Relaxed structures from a DFT study of Ti(N(CH3)2)4 adsorbed on Si-terminated C54-TiSi2(111)

They can include metastable forms and reference structures, such as a clean host or a free molecule. Learned potentials proposed many of the starting structures, and made any amorphous part.

A slab (C8H24N4Si64Ti33), relaxed in rev-vdW-DF2 with the first 40 atoms held:
133
Lattice="13.9682 0 0 -5.9337 13.0041 0 0 0 27.5" pbc="T T F"
Si 10.981 0.555 6
Si 1.509 2.181 6
Si 6.006 3.806 6
Si 10.502 5.432 6
Si 1.03 7.057 6
Si 5.526 8.683 6
Si -3.946 10.308 6
Si 0.551 11.934 6
Si 8.08 1.548 6.934
Si -1.392 3.174 6.934
Si 3.104 4.799 6.934
Si 7.601 6.425 6.934
Si -1.871 8.05 6.934
Si 2.625 9.676 6.934
Si 7.122 11.301 6.934
Si -2.35 12.927 6.934
Ti 13.449 0.798 7.256
Ti 3.977 2.423 7.256
Ti 8.473 4.049 7.256
Ti -0.999 5.674 7.256
Ti 3.498 7.3 7.256
Ti 7.994 8.925 7.256
Ti -1.478 10.551 7.256
Ti 3.019 12.176 7.256
Ti 6.051 0.165 8.19
Ti 10.548 1.791 8.19
Ti 1.076 3.416 8.19
Ti 5.572 5.042 8.19
Ti 10.068 6.667 8.19
Ti 0.597 8.293 8.19
Ti 5.093 9.918 8.19
Ti -4.379 11.544 8.19
Si 1.948 1.04 8.512
Si 6.445 2.666 8.512
Si 10.941 4.291 8.512
Si 1.469 5.917 8.512
Si 5.965 7.542 8.512
Si -3.506 9.168 8.512
Si 0.99 10.793 8.512
Si 5.486 12.419 8.512
Si 8.495 0.454 9.45
Si 13.004 2.076 9.459
Si 3.532 3.698 9.459
Si 8.03 5.331 9.456
Si -1.443 6.955 9.454
Si 3.055 8.583 9.458
Si 7.551 10.204 9.456
Si -1.922 11.827 9.45
Si 4.342 1.288 9.73
Si 8.832 2.923 9.721
Si -0.638 4.545 9.736
Si 3.856 6.165 9.739
Si 8.355 7.795 9.738
Si -1.122 9.425 9.714
Si 3.369 11.056 9.734
Si 7.877 12.669 9.741
Si 10.916 0.664 10.549
Si 1.442 2.28 10.537
Si 5.937 3.919 10.534
Si 10.44 5.54 10.546
Si 5.467 8.789 10.549
Si -4.014 10.42 10.548
Si 0.982 7.167 10.553
Si 0.468 12.064 10.601
Ti 6.815 1.546 11.093
Ti 11.314 3.15 11.132
Ti 1.843 4.766 11.134
Ti 6.337 6.399 11.137
Ti -3.136 8.028 11.13
Ti 1.357 9.663 11.141
Ti 5.863 11.276 11.133
Ti -3.59 12.904 11.141
Ti 13.356 0.923 11.908
Ti 3.921 2.516 11.903
Ti 8.402 4.184 11.892
Ti -1.081 5.796 11.904
Ti 3.416 7.425 11.905
Ti 7.91 9.059 11.902
Ti -1.55 10.668 11.883
Ti 2.861 12.298 11.924
Si 9.201 1.833 12.217
Si -0.736 8.317 12.184
Si 3.749 9.964 12.219
Si 4.845 0.144 12.303
Si -0.28 3.459 12.275
Si 4.206 5.076 12.271
Si 8.713 6.719 12.267
Si 8.251 11.594 12.267
Si 11.044 0.4 12.908
Si 1.602 2.071 12.887
Si 6.11 3.722 12.886
Si 10.593 5.32 12.907
Si 1.127 6.91 12.917
Si 5.618 8.568 12.913
Si -3.839 10.193 12.907
Si 0.652 11.595 13.166
H 7.161 1.266 14.696
H 0.049 9.018 14.826
H 2.326 9.729 14.791
H -3.018 12.989 14.761
H 3.902 2.316 14.937
H -1.283 10.186 14.952
N 0.665 11.054 15.056
H 8.846 1.415 15.232
H 2.765 11.404 15.229
C -0.281 9.94 15.334
C 2.038 10.599 15.409
C 7.798 1.582 15.546
H 7.649 2.67 15.685
C -2.642 12.838 15.79
C 4.288 2.033 15.937
H -2.464 11.757 15.919
N 4.505 0.603 16.027
H 5.22 2.584 16.117
H -0.341 9.741 16.418
H 2.491 0.13 16.495
H 2.085 10.286 16.465
Ti 0.127 12.633 16.453
H 3.536 2.36 16.682
N 7.472 0.836 16.752
H 9.346 1.026 17.715
C 8.271 1.217 17.896
H 8.161 2.298 18.106
N -0.225 11.812 18.135
H 1.819 11.269 18.288
H -2.261 12.29 18.389
H 7.959 0.662 18.79
C 0.862 11.123 18.811
H 0.675 10.032 18.882
C -1.463 11.727 18.886
H -1.795 10.675 18.997
H 0.99 11.504 19.843
H -1.334 12.138 19.905

A slab (C8H24N4Si64Ti33), relaxed in rev-vdW-DF2 with the first 40 atoms held:
133
Lattice="13.9682 0 0 -5.9337 13.0041 0 0 0 27.5" pbc="T T F"
Si 10.981 0.555 6
Si 1.509 2.181 6
Si 6.006 3.806 6
Si 10.502 5.432 6
Si 1.03 7.057 6
Si 5.526 8.683 6
Si -3.946 10.308 6
Si 0.551 11.934 6
Si 8.08 1.548 6.934
Si -1.392 3.174 6.934
Si 3.104 4.799 6.934
Si 7.601 6.425 6.934
Si -1.871 8.05 6.934
Si 2.625 9.676 6.934
Si 7.122 11.301 6.934
Si -2.35 12.927 6.934
Ti 13.449 0.798 7.256
Ti 3.977 2.423 7.256
Ti 8.473 4.049 7.256
Ti -0.999 5.674 7.256
Ti 3.498 7.3 7.256
Ti 7.994 8.925 7.256
Ti -1.478 10.551 7.256
Ti 3.019 12.176 7.256
Ti 6.051 0.165 8.19
Ti 10.548 1.791 8.19
Ti 1.076 3.416 8.19
Ti 5.572 5.042 8.19
Ti 10.068 6.667 8.19
Ti 0.597 8.293 8.19
Ti 5.093 9.918 8.19
Ti -4.379 11.544 8.19
Si 1.948 1.04 8.512
Si 6.445 2.666 8.512
Si 10.941 4.291 8.512
Si 1.469 5.917 8.512
Si 5.965 7.542 8.512
Si -3.506 9.168 8.512
Si 0.99 10.793 8.512
Si 5.486 12.419 8.512
Si 8.495 0.454 9.45
Si 13.004 2.076 9.459
Si 3.532 3.698 9.459
Si 8.03 5.331 9.456
Si -1.443 6.955 9.454
Si 3.055 8.583 9.458
Si 7.551 10.204 9.456
Si -1.922 11.827 9.451
Si 4.341 1.288 9.729
Si 8.832 2.923 9.721
Si -0.638 4.545 9.736
Si 3.856 6.165 9.739
Si 8.355 7.795 9.738
Si -1.121 9.425 9.715
Si 3.369 11.056 9.734
Si 7.877 12.669 9.741
Si 10.916 0.664 10.549
Si 1.442 2.28 10.536
Si 5.937 3.919 10.533
Si 10.44 5.54 10.546
Si 5.467 8.789 10.549
Si -4.014 10.42 10.549
Si 0.981 7.168 10.553
Si 0.468 12.064 10.601
Ti 6.815 1.545 11.093
Ti 11.314 3.15 11.132
Ti 1.843 4.766 11.134
Ti 6.337 6.399 11.138
Ti -3.135 8.028 11.13
Ti 1.357 9.664 11.143
Ti 5.864 11.276 11.133
Ti -3.59 12.904 11.141
Ti 13.356 0.923 11.908
Ti 3.92 2.517 11.903
Ti 8.402 4.184 11.892
Ti -1.081 5.796 11.904
Ti 3.416 7.425 11.905
Ti 7.91 9.059 11.902
Ti -1.549 10.669 11.885
Ti 2.862 12.298 11.923
Si 9.201 1.833 12.218
Si -0.738 8.318 12.188
Si 3.75 9.964 12.22
Si 4.845 0.145 12.303
Si -0.281 3.46 12.275
Si 4.205 5.077 12.272
Si 8.713 6.719 12.267
Si 8.252 11.595 12.267
Si 11.044 0.401 12.908
Si 1.602 2.072 12.886
Si 6.109 3.724 12.885
Si 10.593 5.32 12.907
Si 1.127 6.911 12.917
Si 5.618 8.568 12.913
Si -3.838 10.193 12.908
Si 0.653 11.6 13.167
H 7.155 1.277 14.693
H -3.019 12.989 14.744
H 0.097 9.027 14.837
H 2.36 9.774 14.809
H 3.879 2.327 14.932
H -1.256 10.171 14.968
N 0.678 11.073 15.062
H 8.837 1.438 15.238
H 2.771 11.462 15.226
C -0.248 9.944 15.346
C 2.058 10.647 15.417
C 7.785 1.601 15.544
H 7.631 2.69 15.674
C -2.645 12.84 15.774
C 4.265 2.044 15.932
H -2.456 11.76 15.9
N 4.494 0.616 16.017
H 5.193 2.602 16.115
H -0.299 9.745 16.43
H 2.482 0.122 16.477
H 2.113 10.349 16.477
Ti 0.117 12.653 16.45
H 3.509 2.363 16.676
N 7.455 0.863 16.754
H 9.322 1.066 17.728
C 8.245 1.255 17.9
H 8.131 2.337 18.101
N -0.242 11.841 18.136
H 1.801 11.3 18.303
H -2.279 12.322 18.377
H 7.929 0.706 18.796
C 0.842 11.158 18.823
H 0.655 10.069 18.904
C -1.482 11.768 18.884
H -1.813 10.718 19.013
H 0.966 11.55 19.852
H -1.356 12.196 19.897

A slab (C8H24N4Si64Ti33), relaxed in rev-vdW-DF2 with the first 40 atoms held:
133
Lattice="13.9682 0 0 -5.9337 13.0041 0 0 0 27.5" pbc="T T F"
Si 10.981 0.555 6
Si 1.509 2.181 6
Si 6.006 3.806 6
Si 10.502 5.432 6
Si 1.03 7.057 6
Si 5.526 8.683 6
Si -3.946 10.308 6
Si 0.551 11.934 6
Si 8.08 1.548 6.934
Si -1.392 3.174 6.934
Si 3.104 4.799 6.934
Si 7.601 6.425 6.934
Si -1.871 8.05 6.934
Si 2.625 9.676 6.934
Si 7.122 11.301 6.934
Si -2.35 12.927 6.934
Ti 13.449 0.798 7.256
Ti 3.977 2.423 7.256
Ti 8.473 4.049 7.256
Ti -0.999 5.674 7.256
Ti 3.498 7.3 7.256
Ti 7.994 8.925 7.256
Ti -1.478 10.551 7.256
Ti 3.019 12.176 7.256
Ti 6.051 0.165 8.19
Ti 10.548 1.791 8.19
Ti 1.076 3.416 8.19
Ti 5.572 5.042 8.19
Ti 10.068 6.667 8.19
Ti 0.597 8.293 8.19
Ti 5.093 9.918 8.19
Ti -4.379 11.544 8.19
Si 1.948 1.04 8.512
Si 6.445 2.666 8.512
Si 10.941 4.291 8.512
Si 1.469 5.917 8.512
Si 5.965 7.542 8.512
Si -3.506 9.168 8.512
Si 0.99 10.793 8.512
Si 5.486 12.419 8.512
Si 8.507 0.448 9.449
Si 12.993 2.076 9.453
Si 3.534 3.7 9.459
Si 8.028 5.323 9.458
Si -1.442 6.959 9.454
Si 3.054 8.579 9.456
Si 7.548 10.21 9.46
Si -1.923 11.829 9.457
Si 4.34 1.289 9.742
Si 8.836 2.914 9.725
Si -0.641 4.549 9.717
Si 3.858 6.17 9.734
Si 8.35 7.791 9.737
Si -1.117 9.42 9.737
Si 3.376 11.049 9.716
Si 7.868 12.681 9.75
Si 1.45 2.289 10.545
Si 5.94 3.905 10.549
Si 10.432 5.545 10.534
Si 0.967 7.165 10.546
Si -4.014 10.417 10.539
Si 0.481 12.043 10.55
Si 10.908 0.684 10.599
Si 5.474 8.794 10.552
Ti 6.839 1.523 11.139
Ti 11.31 3.17 11.092
Ti 1.844 4.775 11.131
Ti 6.338 6.392 11.128
Ti -3.136 8.026 11.134
Ti 1.361 9.653 11.13
Ti -3.61 12.901 11.139
Ti 5.855 11.287 11.153
Ti 3.889 2.546 11.908
Ti 8.411 4.141 11.903
Ti -1.076 5.81 11.889
Ti 3.417 7.416 11.905
Ti 7.912 9.052 11.902
Ti -1.553 10.684 11.898
Ti 2.95 12.292 11.877
Ti 13.294 0.913 11.95
Si -0.271 3.455 12.201
Si 3.756 9.942 12.203
Si 4.713 0.213 12.271
Si 9.34 1.77 12.273
Si 4.231 5.077 12.268
Si 8.699 6.702 12.267
Si -0.758 8.342 12.266
Si 8.239 11.588 12.268
Si 1.575 2.05 12.901
Si 6.109 3.673 12.908
Si 10.595 5.341 12.89
Si 1.119 6.937 12.906
Si 5.622 8.523 12.914
Si -3.842 10.179 12.888
Si 0.667 11.828 12.912
Si 11.078 0.234 13.17
H 11.533 3 14.757
H 5.443 10.81 14.839
H -1.038 4.08 14.865
H 3.697 11.118 14.958
H -3.855 12.168 15.002
H 8.787 0.376 15.108
N 4.923 12.858 15.081
H 8.558 10.285 15.259
C 4.685 11.422 15.348
C 12.303 3.376 15.448
H 9.89 1.712 15.518
C 9.721 0.631 15.639
H 1.621 0.774 15.586
C -4.382 12.707 15.813
N 8.199 12.271 15.899
N -0.867 2.296 15.984
Ti 12.653 0.458 16.057
C 8.114 10.835 16.11
H 1.006 3.269 16.184
H 7.073 10.497 16.206
H 11.812 3.962 16.254
H 4.709 11.23 16.435
H 9.607 0.401 16.709
C 0.237 2.768 16.803
H -3.84 12.504 16.759
H 8.662 10.535 17.026
H 0.718 1.936 17.34
H -0.118 3.495 17.56
N 12.055 0.312 17.886
H 11.346 2.306 17.964
H 6.709 11.311 18.228
C 11.475 1.43 18.612
C 6.26 12.162 18.753
H 10.481 1.163 19.025
H 5.277 11.837 19.149
H 12.11 1.725 19.471
H 6.9 12.393 19.629

A slab (C8H24N4Si64Ti33), relaxed in rev-vdW-DF2 with the first 40 atoms held:
133
Lattice="13.9682 0 0 -5.9337 13.0041 0 0 0 27.5" pbc="T T F"
Si 10.981 0.555 6
Si 1.509 2.181 6
Si 6.006 3.806 6
Si 10.502 5.432 6
Si 1.03 7.057 6
Si 5.526 8.683 6
Si -3.946 10.308 6
Si 0.551 11.934 6
Si 8.08 1.548 6.934
Si -1.392 3.174 6.934
Si 3.104 4.799 6.934
Si 7.601 6.425 6.934
Si -1.871 8.05 6.934
Si 2.625 9.676 6.934
Si 7.122 11.301 6.934
Si -2.35 12.927 6.934
Ti 13.449 0.798 7.256
Ti 3.977 2.423 7.256
Ti 8.473 4.049 7.256
Ti -0.999 5.674 7.256
Ti 3.498 7.3 7.256
Ti 7.994 8.925 7.256
Ti -1.478 10.551 7.256
Ti 3.019 12.176 7.256
Ti 6.051 0.165 8.19
Ti 10.548 1.791 8.19
Ti 1.076 3.416 8.19
Ti 5.572 5.042 8.19
Ti 10.068 6.667 8.19
Ti 0.597 8.293 8.19
Ti 5.093 9.918 8.19
Ti -4.379 11.544 8.19
Si 1.948 1.04 8.512
Si 6.445 2.666 8.512
Si 10.941 4.291 8.512
Si 1.469 5.917 8.512
Si 5.965 7.542 8.512
Si -3.506 9.168 8.512
Si 0.99 10.793 8.512
Si 5.486 12.419 8.512
Si 8.506 0.452 9.457
Si 13.002 2.086 9.453
Si 3.532 3.707 9.456
Si 8.026 5.327 9.453
Si -1.449 6.96 9.477
Si 3.026 8.594 9.464
Si 7.547 10.208 9.456
Si -1.92 11.825 9.461
Si 4.332 1.287 9.741
Si 8.83 2.917 9.738
Si -0.636 4.554 9.738
Si 3.856 6.169 9.716
Si 8.355 7.793 9.742
Si 3.385 11.048 9.748
Si 7.872 12.678 9.738
Si -1.088 9.401 9.777
Si 10.919 0.669 10.547
Si 5.942 3.912 10.55
Si 10.429 5.56 10.519
Si 0.923 7.158 10.533
Si 5.456 8.792 10.534
Si -4.004 10.409 10.513
Si 0.49 12.02 10.544
Si 1.453 2.297 10.552
Ti 6.812 1.516 11.131
Ti 11.304 3.162 11.133
Ti 6.343 6.406 11.117
Ti 5.854 11.281 11.136
Ti -3.617 12.897 11.131
Ti 1.844 4.796 11.151
Ti -3.108 8.037 11.177
Ti 1.327 9.614 11.228
Ti 13.357 0.944 11.898
Ti 3.886 2.567 11.902
Ti 8.385 4.192 11.897
Ti -1.043 5.825 11.921
Ti 3.419 7.445 11.851
Ti 7.921 9.076 11.891
Ti -1.546 10.685 11.882
Ti 2.943 12.316 11.904
Si -0.267 3.466 12.206
Si 4.235 5.107 12.226
Si 4.671 0.228 12.277
Si 9.182 1.851 12.263
Si 8.711 6.736 12.288
Si 3.725 9.975 12.276
Si 8.195 11.62 12.276
Si 10.602 5.333 12.844
Si -0.923 8.311 12.836
Si -3.862 10.305 12.85
Si 11.066 0.462 12.91
Si 1.595 2.033 12.913
Si 6.096 3.694 12.914
Si 5.623 8.587 12.887
Si 0.643 11.905 12.903
Si 1.165 6.887 12.976
H 1.849 4.551 14.55
H -3.196 7.431 14.659
N 1.586 6.636 14.906
H 3.407 7.721 14.883
N -1.313 8.41 14.852
H -1.395 10.526 14.939
H -1.363 3.067 14.963
H 3.33 5.423 14.966
H -3.3 9.173 14.992
C 2.253 5.348 15.19
C -2.734 8.253 15.223
H 1.978 8.709 15.234
H 0.221 9.848 15.221
H 0.232 3.74 15.341
H 10.571 4.395 15.413
C 2.439 7.728 15.418
C -0.849 9.693 15.418
Ti -0.404 6.645 15.486
C -0.812 3.717 15.67
N -1.404 5.046 15.707
C 11.181 4.96 16.146
H 2.132 5.08 16.256
H 10.726 5.948 16.277
H -2.819 8.077 16.312
H 2.63 7.596 16.494
H -1.042 9.729 16.502
H -0.854 3.243 16.671
H 11.116 4.421 17.111
H 0.845 8.864 17.241
N -0.154 6.985 17.387
C 0.492 8.146 17.987
H -0.985 5.161 18.078
C -0.539 6.081 18.464
H 1.363 7.84 18.6
H -0.206 8.677 18.665
H 0.343 5.807 19.077
H -1.264 6.564 19.149

A slab (C8H24N4Si64Ti33), relaxed in rev-vdW-DF2 with the first 40 atoms held:
133
Lattice="13.9682 0 0 -5.9337 13.0041 0 0 0 27.5" pbc="T T F"
Si 10.981 0.555 6
Si 1.509 2.181 6
Si 6.006 3.806 6
Si 10.502 5.432 6
Si 1.03 7.057 6
Si 5.526 8.683 6
Si -3.946 10.308 6
Si 0.551 11.934 6
Si 8.08 1.548 6.934
Si -1.392 3.174 6.934
Si 3.104 4.799 6.934
Si 7.601 6.425 6.934
Si -1.871 8.05 6.934
Si 2.625 9.676 6.934
Si 7.122 11.301 6.934
Si -2.35 12.927 6.934
Ti 13.449 0.798 7.256
Ti 3.977 2.423 7.256
Ti 8.473 4.049 7.256
Ti -0.999 5.674 7.256
Ti 3.498 7.3 7.256
Ti 7.994 8.925 7.256
Ti -1.478 10.551 7.256
Ti 3.019 12.176 7.256
Ti 6.051 0.165 8.19
Ti 10.548 1.791 8.19
Ti 1.076 3.416 8.19
Ti 5.572 5.042 8.19
Ti 10.068 6.667 8.19
Ti 0.597 8.293 8.19
Ti 5.093 9.918 8.19
Ti -4.379 11.544 8.19
Si 1.948 1.04 8.512
Si 6.445 2.666 8.512
Si 10.941 4.291 8.512
Si 1.469 5.917 8.512
Si 5.965 7.542 8.512
Si -3.506 9.168 8.512
Si 0.99 10.793 8.512
Si 5.486 12.419 8.512
Si 7.545 10.199 9.449
Si -1.935 11.827 9.442
Si 8.5 0.451 9.454
Si 13.003 2.071 9.462
Si 3.532 3.703 9.459
Si 8.031 5.328 9.458
Si -1.442 6.954 9.463
Si 3.056 8.579 9.46
Si 4.34 1.295 9.712
Si 8.836 2.92 9.733
Si -0.638 4.538 9.738
Si 3.862 6.164 9.738
Si 8.355 7.796 9.725
Si -1.122 9.424 9.741
Si 3.375 11.046 9.737
Si 7.882 12.664 9.73
Si 10.909 0.654 10.55
Si 1.439 2.288 10.54
Si 0.971 7.167 10.536
Si 5.946 3.913 10.55
Si 10.45 5.541 10.552
Si 5.457 8.79 10.554
Si -4.014 10.437 10.598
Si 0.468 12.052 10.576
Ti 6.819 1.527 11.103
Ti 11.311 3.14 11.134
Ti 1.843 4.771 11.142
Ti 6.34 6.401 11.135
Ti 1.363 9.659 11.148
Ti 5.879 11.276 11.134
Ti -3.602 12.919 11.103
Ti -3.135 8.035 11.151
Ti 13.376 0.883 11.908
Ti 3.916 2.521 11.896
Ti 8.402 4.166 11.907
Ti -1.071 5.794 11.901
Ti 3.436 7.424 11.898
Ti 7.929 9.045 11.885
Ti -1.61 10.647 11.925
Ti 2.86 12.282 11.913
Si 4.831 0.141 12.215
Si 8.731 6.697 12.227
Si 3.764 9.963 12.246
Si 9.195 1.811 12.267
Si -0.284 3.437 12.267
Si 4.224 5.069 12.267
Si -0.762 8.345 12.307
Si 8.387 11.52 12.268
Si 11.054 0.385 12.905
Si 1.611 2.063 12.894
Si 6.109 3.673 12.912
Si 10.604 5.28 12.912
Si 1.134 6.936 12.886
Si 5.65 8.575 12.92
Si -3.781 10.041 13.135
Si 0.566 11.55 13.092
H 3.626 0.248 14.516
H -3.465 7.616 14.745
H 1.385 9.292 14.787
H -1.442 7.352 14.862
N 0.524 11.236 14.944
N -3.815 9.703 14.963
H 2.565 10.61 15.023
Ti -1.632 10.461 15.096
H 8.832 8.044 15.163
H 6.083 0.297 15.312
C 9.892 8.303 15.342
C 1.561 10.244 15.308
H 8.137 10.225 15.403
H -4.7 11.602 15.359
H 1.851 12.812 15.502
C 3.429 0.229 15.597
H 2.362 0.497 15.742
C -4.806 10.552 15.657
C 0.805 12.496 15.669
H 0.013 7.207 15.866
C -1.038 7.561 15.861
H 4.035 1.03 16.068
N -1.102 8.975 16.183
N -2.206 11.933 16.169
H 10.122 8.156 16.411
H 1.555 10.069 16.393
H -1.599 6.953 16.598
H -4.672 10.471 16.748
H 0.644 12.357 16.751
C -0.584 9.208 17.523
C -2.477 11.92 17.595
H 0.379 8.683 17.666
H -0.412 10.276 17.716
H -3.469 12.366 17.8
H -2.48 10.902 18.001
H -1.731 12.52 18.154
H -1.282 8.825 18.294
